Relaxed crystal structures

NaAuGa (Imm2), relaxed in r2SCAN:
{"group": "Imm2", "cell": {"a": 4.396, "b": 7.604, "c": 7.366}, "sites": [["Na", "2a", 0, 0, 0], ["Na", "2b", 0, 0.5, 0.1393], ["Au", "4d", 0, 0.1986, 0.4154], ["Ga", "4d", 0, 0.3265, 0.7361]]}

YAuSi (P63/mmc), relaxed in PBE:
{"group": "P6_3/mmc", "cell": {"a": 4.282, "c": 7.878}, "sites": [["Y", "2a", 0, 0, 0], ["Au", "2d", "1/3", "2/3", 0.75], ["Si", "2c", "1/3", "2/3", 0.25]]}

CaAuBi (P63/mmc), relaxed in r2SCAN:
{"group": "P6_3/mmc", "cell": {"a": 4.787, "c": 8.269}, "sites": [["Ca", "2a", 0, 0, 0], ["Au", "2d", "1/3", "2/3", 0.75], ["Bi", "2c", "1/3", "2/3", 0.25]]}

SrAuSb (P-6m2), relaxed in PBE:
{"group": "P-6m2", "cell": {"a": 4.712, "c": 4.575}, "sites": [["Sr", "1a", 0, 0, 0], ["Au", "1d", "1/3", "2/3", 0.5], ["Sb", "1f", "2/3", "1/3", 0.5]]}

MgAuSb (P63/mmc), relaxed in PBE:
{"group": "P6_3/mmc", "cell": {"a": 4.952, "c": 6.168}, "sites": [["Mg", "2a", 0, 0, 0], ["Au", "2d", "1/3", "2/3", 0.75], ["Sb", "2c", "1/3", "2/3", 0.25]]}

MgAuSb (P63mc), relaxed in PBE:
{"group": "P6_3mc", "cell": {"a": 4.549, "c": 7.825}, "sites": [["Mg", "2a", 0, 0, 0], ["Au", "2b", "1/3", "2/3", 0.1128], ["Sb", "2b", "1/3", "2/3", 0.7542]]}

YAuPb (F-43m), relaxed in PBE:
{"group": "F-43m", "cell": {"a": 6.849}, "sites": [["Y", "4b", 0.5, 0.5, 0.5], ["Au", "4c", 0.25, 0.25, 0.25], ["Pb", "4a", 0, 0, 0]]}
